Relaxed point defects in CdSnSbP (Cc)

Each is one defect in a periodic cell, named by the atoms that it adds and removes. Nearby atoms may have rearranged, and its site needn't be the most stable one. Unless it was free, the lattice is the bulk crystal's, which may come from another functional.

One interstitial P atom (Cd12P13Sb12Sn12, charge -2, atomic moments summing to 0.5 μB), relaxed in r2SCAN+rVV10:
49
Lattice="-4.2936 -8.8109 6.0653 4.2936 -8.8109 -6.0653 8.9069 -4.4055 6.0772" pbc="T T T"
Sb 4.498 -9.822 -4.504
Sn 6.861 -9.79 -2.96
Sn 2.421 -5.331 -3.024
Sb 2.387 -7.72 -1.567
Sb 6.775 -12.166 -1.496
P 2.338 -12.1 -1.425
P 11.079 -12.129 -1.316
Sn 0.193 -12.177 -0.036
Cd 4.44 -11.903 0.034
Sn 4.706 -7.698 0.029
Cd 0.052 -7.411 -0.041
Cd -0.048 -16.182 0.123
Sn 9.056 -12.077 0.149
Sn 0.236 -3.385 0.069
Sb 9.092 -9.563 1.375
P 8.95 -14.198 1.534
Sb 0.154 -9.801 1.5
P 4.526 -9.78 1.462
Sb 4.678 -14.288 1.553
P 0.228 -14.14 1.611
Sb 4.247 -5.459 1.647
P 0.036 -5.42 1.578
Cd 6.719 -9.96 2.717
Cd 11.007 -14.539 3.023
Sn 2.514 -9.913 3.046
Cd 2.316 -14.466 3.063
Cd 1.968 -5.804 3.146
Sn -1.96 -5.323 3.139
Sn 7.008 -14.315 3.21
Sn 6.451 -5.566 3.525
Sb 7.129 -17.078 4.077
P 7.134 -11.952 4.23
P -2.064 -12.091 4.533
P 2.503 -16.532 4.58
P 2.359 -7.85 4.57
Sb -2.035 -7.718 4.607
Sb 2.571 -12.196 4.734
Sb 6.733 -8.061 4.751
Cd 4.899 -16.212 5.58
Sn 5.24 -11.854 5.862
Cd -0.001 -11.906 6.049
Sn 0.356 -7.847 6.123
Cd 4.359 -7.432 6.135
P 5.148 -14.103 7.042
P 3.018 -13.766 7.317
P 0.302 -9.881 7.636
Sb 4.562 -9.772 7.732
Cd 2.379 -11.355 8.367
Cd 6.669 -14.441 9.075

One interstitial Sb atom (Cd12P12Sb13Sn12, charge +1), loosely relaxed in r2SCAN+rVV10:
49
Lattice="-4.2936 -8.8109 6.0653 4.2936 -8.8109 -6.0653 8.9069 -4.4055 6.0772" pbc="T T T"
Sb 4.494 -9.863 -4.455
Cd 2.149 -10.106 -2.955
Sn 6.868 -9.619 -2.966
Sn 2.496 -5.43 -2.998
P 2.282 -12.184 -1.503
Sb 6.97 -12.035 -1.526
P 2.261 -3.409 -1.513
Sb 2.369 -7.732 -1.422
Cd 4.421 -11.939 -0.146
Cd 0.07 -16.314 0.076
Sn 0.291 -12.188 0.064
Sn 9.261 -12.184 0.105
Sn 4.748 -7.843 0.07
Sn 0.296 -3.432 0.127
Sb 5.476 -5.305 1.049
P 4.706 -9.933 1.445
P 0.219 -14.245 1.541
Sb 4.63 -14.151 1.541
Sb 9.059 -9.813 1.546
P -0.259 -5.535 1.457
P 9.028 -14.223 1.577
Sb 0.326 -9.849 1.575
Sb 3.082 -4.242 1.911
Cd 1.649 -6.367 2.837
Cd 6.582 -18.965 3.049
Cd 2.268 -14.496 3.027
Cd 6.714 -10.136 3.029
Sn 6.965 -14.213 3.066
Cd -1.997 -10.141 3.074
Sn 2.716 -9.941 3.055
Sn -2.153 -5.409 3.08
Sn 7.219 -5.408 3.211
P 6.783 -12.177 4.548
Sb 6.882 -16.574 4.557
P 2.479 -16.463 4.605
P 2.489 -7.863 4.576
Sb -1.934 -7.755 4.578
Sb 6.888 -7.78 4.597
Sb 2.408 -12.219 4.663
Cd 0.006 -11.349 5.821
Cd 8.832 -11.984 6.023
Cd 4.543 -7.365 6.036
Cd 4.569 -16.237 6.088
Sn 4.813 -12.217 6.148
Sn 0.432 -7.648 6.085
Sb 4.516 -9.804 7.516
P 0.288 -9.617 7.62
P 4.887 -14.243 7.658
P 2.657 -12.128 10.671

One interstitial Sb atom (Cd12P12Sb13Sn12, charge +3), relaxed in r2SCAN+rVV10:
49
Lattice="-4.2936 -8.8109 6.0653 4.2936 -8.8109 -6.0653 8.9069 -4.4055 6.0772" pbc="T T T"
Sb 4.487 -9.951 -4.295
Sn 6.99 -9.769 -2.964
Sn 2.378 -4.904 -2.686
Sb 6.693 -12.183 -1.608
Sb 2.438 -7.495 -1.487
P 2.354 -12.235 -1.43
Sn 0.268 -12.324 0.009
Sn 8.972 -12.179 0.004
Cd 4.445 -11.874 0.009
Sn 4.815 -7.84 0.024
Sn 0.147 -3.364 -0.007
Sb 0.266 -9.923 1.434
Sb 4.518 -5.448 1.425
Sb 4.589 -14.242 1.521
P 8.917 -14.211 1.54
P 4.588 -9.848 1.518
P 0.194 -5.431 1.455
Sb 9.035 -9.807 1.637
Sb 11.728 -11.888 1.655
P 0.095 -14.163 1.84
Cd 6.624 -10.186 3.023
Sn 2.559 -9.784 3.048
Cd 2.229 -5.785 2.978
Sn 6.86 -5.415 2.956
Sn -1.844 -5.337 2.973
Cd 6.728 -18.989 3.083
Cd 10.821 -14.718 3.126
Cd 2.317 -14.584 3.096
Sn 6.896 -14.231 3.095
Sb -1.612 -7.715 4.367
Sb 2.434 -12.148 4.506
Sb 6.788 -7.76 4.464
P 2.552 -16.587 4.616
Sb 6.851 -16.61 4.557
P 6.796 -12.181 4.561
P 2.499 -7.744 4.553
P 6.783 -3.442 4.569
P -2.031 -11.69 4.764
Cd 8.824 -11.937 6.049
Cd 4.59 -16.28 6.129
Sn 4.758 -12.177 6.057
Cd 0.167 -11.827 6.087
Sn 0.54 -7.792 6.144
Cd 4.536 -7.451 6.072
P 4.637 -14.197 7.567
P 0.389 -9.832 7.626
Sb 4.7 -9.83 7.573
Cd 6.762 -14.421 8.9
Cd 4.903 -12.588 11.524

One interstitial Sb atom (Cd12P12Sb13Sn12, charge -1), loosely relaxed in r2SCAN+rVV10:
49
Lattice="-4.2936 -8.8109 6.0653 4.2936 -8.8109 -6.0653 8.9069 -4.4055 6.0772" pbc="T T T"
Sb 4.674 -9.684 -4.662
Cd 2.342 -10.007 -3.193
Sn 6.949 -9.889 -3.005
Sn 2.26 -5.91 -2.639
P 2.445 -12.037 -1.624
Sb 6.757 -12.229 -1.491
P 2.226 -3.694 -1.312
P 6.936 -8.056 -1.24
Sb 2.13 -8.165 -1.07
Sn 0.453 -11.359 -0.217
Sn 9.149 -12.217 -0.019
Cd 4.393 -11.824 0.013
Sn 4.717 -7.867 0.014
Sn 0.233 -3.366 0.164
Sb 4.658 -5.469 1.439
Sb 4.627 -14.238 1.487
P 9.083 -14.232 1.509
Sb 9.063 -9.945 1.621
P 4.553 -9.827 1.595
Sb 0.195 -14.992 1.739
P 0.206 -5.353 1.656
Sb -0.112 -9.27 1.764
P -0.007 -12.494 1.958
Sn 7.004 -14.196 2.982
Cd 6.646 -10.161 3.013
Sn 2.433 -9.631 2.981
Cd 2.358 -5.779 3.035
Sn 7.003 -5.529 2.963
Sn -1.874 -5.385 3.129
Cd 2.581 -14.941 3.228
Sb 1.839 -12.236 3.847
Sb -1.719 -7.956 4.232
Sb 7.016 -16.55 4.49
P 6.691 -12.206 4.516
Sb 6.876 -7.792 4.576
P 2.52 -7.753 4.66
Cd 8.993 -20.865 5.454
Sn 4.46 -12.319 5.854
Cd 0.096 -11.868 6.009
Cd 8.542 -11.522 6.065
Sn 0.41 -7.795 6.068
Cd 4.583 -7.507 6.147
Cd 4.793 -16.34 6.202
Sb 4.855 -9.974 7.447
P 4.801 -14.225 7.621
P 0.38 -9.858 7.564
Cd 6.736 -15.388 8.85
Cd 2.53 -10.089 8.955
P 2.465 -12.219 10.406

One interstitial Sb atom (Cd12P12Sb13Sn12, charge -3), relaxed in r2SCAN+rVV10:
49
Lattice="-4.2936 -8.8109 6.0653 4.2936 -8.8109 -6.0653 8.9069 -4.4055 6.0772" pbc="T T T"
Sb 4.571 -9.873 -4.577
Sn 2.484 -5.453 -3.083
Cd 2.248 -10.258 -3.011
Sn 6.903 -9.928 -3.013
Sb 2.315 -7.812 -1.577
P 2.499 -12.191 -1.371
Sb 6.791 -12.209 -1.388
P 2.53 -3.57 -1.383
Sn 0.32 -12.187 -0.064
Sn 4.652 -7.795 -0.009
Sn 0.443 -3.468 0.067
Sn 9.097 -12.226 0.248
Cd 4.474 -11.858 0.177
Sb 9.193 -9.613 1.252
P 0.199 -14.278 1.409
Sb 0.161 -9.8 1.407
Sb 4.777 -14.344 1.488
P 9.05 -14.327 1.597
P 4.659 -9.758 1.587
P 0.455 -5.47 1.579
Sb 4.783 -5.503 1.605
Sb 8.682 -17.72 2.641
Cd 2.301 -14.604 2.786
Cd 6.951 -9.907 2.843
Sn -1.787 -5.237 2.842
Sn 2.49 -9.858 2.958
Cd -1.973 -10.426 3.109
Cd 2.458 -5.77 3.128
Sn 7.037 -14.127 3.153
Sn 6.936 -5.811 3.408
Sb -2.148 -7.753 4.154
P 2.327 -16.596 4.421
Sb 2.587 -12.277 4.365
P 6.962 -11.951 4.359
Sb 6.771 -16.51 4.566
P 2.366 -7.88 4.555
P 6.727 -3.599 4.694
Sb 6.78 -8.064 4.999
Sn 4.868 -10.959 5.503
Cd 4.316 -15.906 5.79
Cd 8.903 -20.713 5.945
Cd 8.869 -11.769 6.016
Sn 0.203 -7.844 5.957
Cd 0.385 -11.962 6.051
Cd 4.211 -7.638 6.248
P 0.296 -9.884 7.546
P 4.667 -14.773 7.969
Sb 4.645 -12.206 7.972
Cd 2.269 -10.782 8.826

One interstitial Sb atom (Cd12P12Sb13Sn12, charge +2, atomic moments summing to 0.5 μB), loosely relaxed in r2SCAN+rVV10:
49
Lattice="-4.2936 -8.8109 6.0653 4.2936 -8.8109 -6.0653 8.9069 -4.4055 6.0772" pbc="T T T"
Sb 4.494 -9.842 -4.459
Cd 2.151 -10.127 -2.966
Sn 6.863 -9.628 -2.955
Sn 2.491 -5.415 -3.028
P 2.303 -12.181 -1.496
Sb 6.94 -12.031 -1.462
Sb 2.35 -7.73 -1.474
Cd 4.392 -11.92 -0.083
Sn 0.294 -12.192 0.043
Sn 4.704 -7.829 0.026
Cd 0.082 -16.294 0.073
Sn 9.284 -12.195 0.099
Sn 0.271 -3.368 0.055
Sb 5.314 -5.298 1.148
P -0.196 -5.494 1.417
P 0.226 -14.23 1.535
Sb 4.646 -14.178 1.542
P 4.696 -9.889 1.465
Sb 9.053 -9.811 1.519
P 9.036 -14.22 1.577
Sb 0.302 -9.861 1.565
Sb 2.936 -4.151 1.947
Cd 1.59 -6.425 2.897
Cd 2.275 -14.501 3.01
Cd 6.726 -10.157 3.008
Sn 2.688 -9.935 3.04
Cd 6.635 -18.956 3.059
Sn 6.979 -14.208 3.07
Cd -2.023 -10.15 3.06
Sn -2.075 -5.421 3.11
Sn 7.205 -5.396 3.196
P 6.799 -12.171 4.55
Sb 6.863 -7.786 4.548
Sb 6.88 -16.568 4.552
P 2.468 -16.452 4.612
P -2.008 -12.22 4.553
Sb 2.462 -12.22 4.63
P 2.511 -7.897 4.608
Sb -1.913 -7.781 4.59
Cd 0.063 -11.39 5.789
Cd 8.85 -11.99 6.02
Cd 4.564 -16.236 6.075
Sn 0.441 -7.7 6.113
Cd 4.573 -7.37 6.059
Sn 4.836 -12.203 6.153
Sb 4.593 -9.799 7.543
P 4.858 -14.243 7.64
P 0.306 -9.692 7.645
P 2.675 -12.132 10.667

One interstitial Sb atom (Cd12P12Sb13Sn12, charge -2, atomic moments summing to 0.5 μB), relaxed in r2SCAN+rVV10:
49
Lattice="-4.2936 -8.8109 6.0653 4.2936 -8.8109 -6.0653 8.9069 -4.4055 6.0772" pbc="T T T"
Sb 4.564 -9.849 -4.558
Cd 2.248 -10.202 -2.988
Sn 6.915 -9.895 -3.025
Sn 2.501 -5.456 -3.023
Sb 2.326 -7.796 -1.508
P 2.462 -12.151 -1.355
Sb 6.795 -12.185 -1.427
P 2.514 -3.594 -1.297
Sn 0.328 -12.161 0.009
Sn 4.704 -7.767 -0.021
Cd 4.498 -11.847 0.144
Sn 0.375 -3.444 0.077
Sn 9.096 -12.207 0.205
Sb 9.215 -9.653 1.302
P 0.222 -14.251 1.474
Sb 4.772 -14.312 1.474
Sb 0.129 -9.777 1.451
P 9.048 -14.231 1.641
P 4.648 -9.746 1.55
Sb 4.769 -5.482 1.598
P 0.3 -5.427 1.618
Cd 2.347 -14.543 2.845
Cd 6.915 -9.953 2.798
Sn 2.504 -9.795 2.957
Sn -1.879 -5.221 2.98
Cd -1.987 -10.505 3.139
Cd 2.388 -5.73 3.057
Sn 7.008 -14.127 3.155
Sn 6.922 -5.878 3.38
Sb -2.226 -7.793 4.137
P 2.387 -16.572 4.42
Sb 6.945 -16.611 4.423
Sb 2.602 -12.181 4.397
P 6.977 -11.958 4.367
P 2.359 -7.806 4.533
P 6.762 -3.669 4.727
Sb 6.732 -8.126 4.973
Sn 4.924 -10.995 5.579
Cd 4.479 -16.091 5.737
Sn 0.196 -7.818 5.942
Cd 8.902 -20.68 6.005
Cd 0.392 -11.899 6.086
Cd 8.858 -11.752 6.051
Cd 4.244 -7.339 6.134
P 0.344 -9.823 7.585
P 4.676 -14.922 7.954
Sb 4.635 -12.379 7.958
Sb 4.331 -9.06 8.352
Cd 2.24 -10.978 8.794

One interstitial Sn atom (Cd12P12Sb12Sn13, charge +4), relaxed in r2SCAN+rVV10:
49
Lattice="-4.2936 -8.8109 6.0653 4.2936 -8.8109 -6.0653 8.9069 -4.4055 6.0772" pbc="T T T"
Sb 4.482 -9.908 -4.549
Sn 6.814 -9.802 -3.029
Sn 2.528 -5.452 -2.967
Sb 6.778 -12.153 -1.563
P 2.416 -12.184 -1.543
Sb 2.39 -7.845 -1.528
P 2.29 -3.438 -1.465
Sn 9.118 -12.142 -0.053
Cd 4.459 -11.847 -0.071
Cd -0.003 -16.387 0.007
Sn 0.473 -12.353 0.037
Sn 4.724 -7.79 0.036
Cd 0.105 -7.51 0.008
Sn 0.299 -3.473 0.086
Sb 4.538 -14.24 1.398
P 0.224 -14.365 1.521
P 9.062 -14.129 1.495
P 4.678 -9.865 1.498
Sb 9.135 -9.84 1.528
Sb 4.641 -5.407 1.478
P 0.169 -5.515 1.554
Sb 0.303 -10.049 1.717
Sn 6.925 -14.142 2.797
Cd 2.299 -14.565 3.006
Cd 11.054 -14.586 3.017
Cd 6.78 -10.053 2.964
Cd 2.276 -5.691 2.973
Sn 2.797 -9.706 3.147
Sn -1.84 -5.432 3.072
Cd -2.237 -10.177 3.212
Sn 6.879 -5.498 3.152
Sb 7.023 -16.575 4.412
Sb 2.311 -12.128 4.445
P 2.408 -16.573 4.517
P 6.713 -12.212 4.609
Sb -1.952 -7.774 4.55
Sb 6.856 -7.841 4.648
P 2.474 -7.674 4.553
Cd 0.057 -11.817 6.05
Sn 0.422 -7.812 6.034
Cd 4.382 -16.375 6.051
Sn 6.905 -14.297 6.143
Sn 4.52 -11.992 6.121
Cd 4.489 -7.322 6.051
P 4.638 -14.185 7.524
P 0.247 -9.804 7.569
Sb 4.675 -9.639 7.676
Cd 2.242 -10.356 8.969
P 2.594 -12.211 10.612

One interstitial Sn atom (Cd12P12Sb12Sn13, charge +3, atomic moments summing to 0.5 μB), relaxed in r2SCAN+rVV10:
49
Lattice="-4.2936 -8.8109 6.0653 4.2936 -8.8109 -6.0653 8.9069 -4.4055 6.0772" pbc="T T T"
Sb 4.48 -9.896 -4.553
Sn 6.817 -9.8 -3.033
Sn 2.5 -5.447 -2.986
Sb 6.774 -12.153 -1.563
P 2.391 -12.179 -1.525
Sb 2.381 -7.827 -1.53
P 2.299 -3.433 -1.474
Cd 4.45 -11.851 -0.068
Sn 0.431 -12.319 0.048
Sn 9.107 -12.157 -0.04
Sn 4.721 -7.785 0.021
Cd 0.098 -7.491 0.008
Sn 0.294 -3.454 0.063
Sb 4.555 -14.247 1.406
P 0.214 -14.342 1.529
P 9.061 -14.156 1.494
P 4.686 -9.856 1.484
Sb 9.105 -9.837 1.512
P 0.169 -5.488 1.547
Sb 4.613 -5.419 1.485
Sb 0.325 -9.981 1.715
Sn 6.937 -14.157 2.824
Cd 2.297 -14.553 3.001
Cd 11.058 -14.58 3.028
Cd 6.76 -10.059 2.97
Cd 2.264 -5.704 2.987
Sn 2.8 -9.736 3.139
Sn 6.87 -5.482 3.127
Sn -1.839 -5.42 3.073
Cd -2.218 -10.159 3.207
Sb 6.986 -16.624 4.387
P 2.42 -16.568 4.518
Sb 2.364 -12.138 4.475
P 6.757 -12.178 4.586
Sb -1.954 -7.758 4.566
Sb 6.844 -7.828 4.632
P 2.475 -7.696 4.556
Cd 4.421 -16.36 6.033
Cd 0.07 -11.843 6.038
Sn 0.424 -7.817 6.037
Cd 8.898 -20.768 6.083
Sn 6.905 -14.313 6.131
Sn 4.588 -12.017 6.135
Cd 4.488 -7.366 6.069
P 4.638 -14.204 7.577
P 0.246 -9.821 7.558
Sb 4.669 -9.682 7.689
Cd 2.25 -10.372 8.959
P 2.578 -12.215 10.619

Sb in place of one Cd atom (Cd11P12Sb13Sn12, charge +3), relaxed in r2SCAN+rVV10:
48
Lattice="-4.2936 -8.8109 6.0653 4.2936 -8.8109 -6.0653 8.9069 -4.4055 6.0772" pbc="T T T"
Sb 4.494 -9.924 -4.45
Sn 6.951 -9.755 -2.968
Sn 2.394 -5.488 -2.973
Sb 6.797 -12.163 -1.556
P 2.366 -12.146 -1.538
Sb 2.37 -7.775 -1.403
Sn 0.3 -12.186 -0.054
Sn 0.279 -3.448 -0.076
Sb 0.098 -16.384 -0.022
Cd 4.448 -11.856 -0.046
Sn 9.084 -12.171 0.098
Sn 4.751 -7.795 0.085
P 0.197 -14.295 1.492
P 8.953 -14.256 1.509
Sb 4.597 -14.222 1.488
Sb 0.224 -9.868 1.521
P 4.6 -9.861 1.525
P 0.184 -5.42 1.535
Sb 8.982 -9.815 1.56
Sb 4.617 -5.422 1.569
Cd 6.73 -18.897 3.023
Cd 2.303 -14.569 3.019
Sn 6.931 -14.206 3.047
Cd 6.629 -10.168 3.039
Sn 2.572 -9.833 3.047
Cd 2.248 -5.744 3.019
Sn 7.01 -5.442 3.045
Sn -1.906 -5.325 2.973
Cd 10.922 -14.461 3.095
Sb -1.853 -7.811 4.418
Sb 6.843 -16.562 4.543
Sb 2.414 -12.189 4.524
P 2.394 -7.779 4.527
Sb 6.813 -7.773 4.542
P 2.453 -16.551 4.583
P -1.925 -12.21 4.554
P 6.836 -12.183 4.558
Sn 4.787 -12.245 6.031
Cd 4.454 -7.453 6.025
Cd 4.517 -16.29 6.059
Cd 0.114 -11.907 6.076
Cd 8.859 -11.873 6.078
Sn 0.457 -7.808 6.154
Sb 4.688 -9.865 7.493
P 4.705 -14.254 7.564
P 0.334 -9.875 7.595
Cd 6.734 -14.688 9.015
P 2.579 -12.16 10.658

Cd in place of one P atom (Cd13P11Sb12Sn12, charge -1), relaxed in r2SCAN+rVV10:
48
Lattice="-4.2936 -8.8109 6.0653 4.2936 -8.8109 -6.0653 8.9069 -4.4055 6.0772" pbc="T T T"
Sb 4.522 -9.778 -4.526
Sn 6.875 -9.865 -2.999
Sn 2.594 -5.345 -2.979
P 2.363 -11.979 -1.707
Sb 6.736 -12.225 -1.498
Sb 2.29 -7.663 -1.42
P 6.857 -8.064 -1.214
Sn 0.322 -12.335 -0.251
Cd 4.323 -11.868 -0.067
Sn 4.659 -7.88 0.045
Sn 9.088 -12.129 0.051
Sn 0.268 -3.349 0.052
Sb 0.127 -10.007 1.388
Cd 0.612 -14.383 1.535
P 8.999 -14.226 1.456
Sb 4.584 -5.466 1.485
P 0.214 -5.419 1.504
Sb 4.523 -14.193 1.55
P 4.503 -9.896 1.56
Sb 9.01 -9.914 1.75
Cd 6.645 -18.817 3.041
Cd 11.03 -14.277 2.979
Sn 6.945 -14.08 2.955
Sn 2.422 -9.877 3.01
Cd 2.266 -5.775 3.031
Sn -1.821 -5.257 2.974
Cd 6.548 -10.116 3.054
Sn 6.898 -5.344 3.06
Cd 2.496 -14.917 3.328
Sb -1.77 -7.699 4.345
Sb 6.81 -16.412 4.474
Sb 2.408 -12.275 4.484
P 2.414 -7.828 4.541
P -2.035 -12.126 4.609
P 6.794 -12.129 4.596
Sb 6.85 -7.705 4.553
Cd 9.072 -20.963 5.725
Cd 0.082 -11.878 6.021
Cd 4.485 -7.484 6.024
Sn 4.731 -12.208 6.082
Cd 8.839 -11.914 6.129
Sn 0.411 -7.758 6.111
Cd 4.663 -16.389 6.287
P 4.654 -14.214 7.637
P 0.301 -9.845 7.563
Sb 4.705 -9.83 7.581
Cd 6.751 -14.595 9.061
P 2.521 -12.08 10.615

Cd in place of one P atom (Cd13P11Sb12Sn12, charge -3), relaxed in r2SCAN+rVV10:
48
Lattice="-4.2936 -8.8109 6.0653 4.2936 -8.8109 -6.0653 8.9069 -4.4055 6.0772" pbc="T T T"
Sb 4.619 -9.689 -4.576
Cd 2.251 -9.844 -3.096
Sn 6.94 -10.079 -3.022
Sn 2.469 -5.33 -2.944
P 2.458 -11.901 -1.625
Sb 6.787 -12.372 -1.419
Sb 2.247 -7.638 -1.377
P 2.217 -3.317 -1.405
P 6.871 -8.186 -1.289
Sn 0.41 -11.927 -0.144
Cd 4.39 -11.886 0.041
Sn 4.685 -7.859 0.029
Cd 0.263 -15.987 0.122
Sn 9.172 -12.125 0.07
Sn 0.241 -3.28 0.105
Sb 0.036 -9.612 1.411
P 9.016 -14.18 1.546
Sb 4.692 -5.436 1.485
Sb 4.505 -14.261 1.619
P 4.469 -9.843 1.58
P 0.246 -5.313 1.596
Sb 8.935 -9.864 1.709
Cd 0.494 -13.763 1.769
Cd 2.208 -15.48 2.841
Sn 6.934 -14.104 3.037
Sn 2.344 -9.879 2.987
Cd 2.36 -5.855 2.993
Cd 6.803 -18.89 3.059
Cd 6.507 -10.126 3.085
Sn 6.992 -5.337 3.145
Sn -1.799 -5.228 3.094
Sb 2.147 -12.548 3.917
Sb 6.892 -16.469 4.53
Sb -1.856 -7.681 4.474
P 6.654 -12.141 4.622
P 2.476 -7.873 4.569
Sb 6.818 -7.714 4.613
P 6.994 -20.899 4.7
Cd 0.19 -11.912 5.875
Sn 4.416 -12.211 5.975
Cd 8.705 -11.636 6.064
Sn 0.444 -7.795 6.108
Cd 4.65 -16.317 6.231
Cd 4.486 -7.474 6.163
P 4.677 -14.198 7.64
P 0.419 -9.937 7.559
Sb 4.843 -9.873 7.571
Cd 6.741 -14.567 9.12

Cd in place of one P atom (Cd13P11Sb12Sn12, charge -2, atomic moments summing to 0.5 μB), relaxed in r2SCAN+rVV10:
48
Lattice="-4.2936 -8.8109 6.0653 4.2936 -8.8109 -6.0653 8.9069 -4.4055 6.0772" pbc="T T T"
Sb 4.561 -9.739 -4.609
Sn 6.856 -9.851 -2.998
Sn 2.664 -5.325 -3.018
P 2.407 -11.93 -1.697
Sb 6.723 -12.205 -1.475
Sb 2.289 -7.64 -1.468
P 6.845 -8.058 -1.199
Sn 0.428 -12.225 -0.141
Cd 4.331 -11.866 -0.012
Sn 4.632 -7.887 0.041
Sn 9.083 -12.119 0.058
Sn 0.297 -3.347 0.074
Sb 0.124 -9.873 1.417
Cd 0.643 -14.388 1.478
P 9.005 -14.201 1.486
Sb 4.568 -5.471 1.468
P 0.222 -5.41 1.529
Sb 4.489 -14.191 1.613
P 4.496 -9.875 1.597
Sb 9.032 -9.905 1.763
Cd 11.105 -14.264 2.933
Sn 6.943 -14.092 2.989
Sn 2.41 -9.833 3.046
Sn -1.796 -5.244 3.026
Cd 6.65 -18.782 3.081
Cd 6.566 -10.091 3.07
Cd 2.276 -5.759 3.051
Sn 6.873 -5.365 3.057
Cd 2.423 -14.879 3.384
Sb -1.832 -7.686 4.389
Sb 2.42 -12.242 4.508
Sb 6.887 -16.409 4.558
P -2.023 -12.129 4.605
P 6.775 -12.117 4.604
P 2.408 -7.793 4.593
Sb 6.852 -7.703 4.593
Cd 8.964 -20.792 5.773
Cd 0.081 -11.851 6.029
Sn 4.73 -12.174 6.125
Cd 8.845 -11.85 6.091
Sn 0.37 -7.734 6.127
Cd 4.485 -7.468 6.07
Cd 4.67 -16.381 6.285
P 0.308 -9.822 7.591
Sb 4.726 -9.804 7.635
P 4.647 -14.21 7.653
Cd 6.75 -14.569 9.084
P 2.477 -12.101 10.582

Cd in place of one Sb atom (Cd13P12Sb11Sn12, charge -3), relaxed in r2SCAN+rVV10:
48
Lattice="-4.2936 -8.8109 6.0653 4.2936 -8.8109 -6.0653 8.9069 -4.4055 6.0772" pbc="T T T"
Sb 4.317 -9.745 -4.325
Sn 6.821 -9.732 -3.001
Sn 2.467 -5.509 -2.808
Sb 6.778 -12.161 -1.575
Cd 2.387 -7.939 -1.605
P 2.365 -12.263 -1.526
Sn 4.628 -7.936 -0.081
Sn 9.107 -12.167 0.024
Cd 4.432 -11.89 -0.029
Cd -0.002 -16.243 0.11
Sn 0.381 -12.189 0.06
Sn 0.388 -3.286 0.101
P 8.921 -14.285 1.435
Sb 0.248 -9.73 1.434
P 0.264 -5.531 1.363
Sb 4.711 -5.544 1.44
Sb 4.557 -14.298 1.496
P 0.116 -14.176 1.581
P 4.679 -9.902 1.568
Sb 9.075 -9.831 1.579
Cd 2.322 -5.729 2.905
Cd 6.678 -18.899 3.029
Cd 2.193 -14.57 3.031
Sn 6.92 -14.214 3.013
Cd -2.042 -10.082 2.984
Sn 2.575 -9.823 2.994
Sn -1.724 -5.455 3.004
Cd 6.729 -10.107 3.064
Sn 6.982 -5.359 3.066
Cd 10.794 -14.605 3.176
Sb 2.389 -12.155 4.537
P 6.785 -12.197 4.545
P -1.986 -12.109 4.508
P 2.424 -7.772 4.502
P 2.511 -16.554 4.622
Sb 6.921 -16.536 4.575
Sb -2 -7.773 4.591
Sb 6.933 -7.718 4.594
Cd 8.986 -11.878 5.788
Sn 0.395 -7.841 6.045
Cd 4.505 -7.53 5.978
Cd 4.571 -16.308 6.096
Sn 4.758 -12.226 6.062
Cd 0.026 -11.929 6.069
P 4.743 -14.238 7.606
P 0.282 -9.863 7.59
Sb 4.761 -9.872 7.583
P 2.584 -12.12 10.657

Cd in place of one Sn atom (Cd13P12Sb12Sn11, charge -2), relaxed in r2SCAN+rVV10:
48
Lattice="-4.2936 -8.8109 6.0653 4.2936 -8.8109 -6.0653 8.9069 -4.4055 6.0772" pbc="T T T"
Sb 4.466 -9.838 -4.545
Cd 2.134 -10.055 -2.98
Sn 6.826 -9.781 -3.023
Cd 2.556 -5.303 -3.025
P 2.36 -12.152 -1.554
Sb 6.751 -12.17 -1.553
Sb 2.351 -7.678 -1.586
Cd 0.036 -16.287 -0.049
Sn 0.371 -12.26 0.02
Sn 9.073 -12.17 0.04
Cd 4.411 -11.912 -0.018
Sn 4.62 -7.876 -0.019
Cd 0.068 -7.551 -0.026
Sn 0.343 -3.37 0.013
P 0.223 -14.271 1.457
Sb 4.621 -14.266 1.546
P 9.003 -14.264 1.506
Sb 0.17 -9.905 1.534
P 4.577 -9.886 1.543
P 0.185 -5.456 1.475
Sb 4.609 -5.484 1.466
Sb 9.06 -9.897 1.611
Cd 2.214 -14.54 2.99
Cd 6.674 -10.151 2.988
Sn 2.531 -9.821 3.049
Cd 2.255 -5.728 2.98
Sn -1.819 -5.383 3.023
Sn 6.929 -5.403 3.047
Cd 6.677 -18.899 3.092
Sn 6.988 -14.217 3.06
Sb -1.909 -7.752 4.494
P 2.448 -7.759 4.547
Sb 6.888 -7.767 4.544
P 2.406 -16.564 4.561
Sb 6.871 -16.536 4.623
Sb 2.438 -12.17 4.571
P 6.854 -12.172 4.571
P -1.954 -12.135 4.602
Cd 4.532 -7.503 6.044
Cd 4.445 -16.421 6.114
Sn 4.81 -12.252 6.082
Cd 0.068 -11.839 6.084
Sn 0.413 -7.801 6.08
P 4.675 -14.297 7.583
Sb 4.714 -9.883 7.589
P 0.319 -9.817 7.63
Cd 6.721 -14.58 9.128
P 2.531 -12.178 10.632
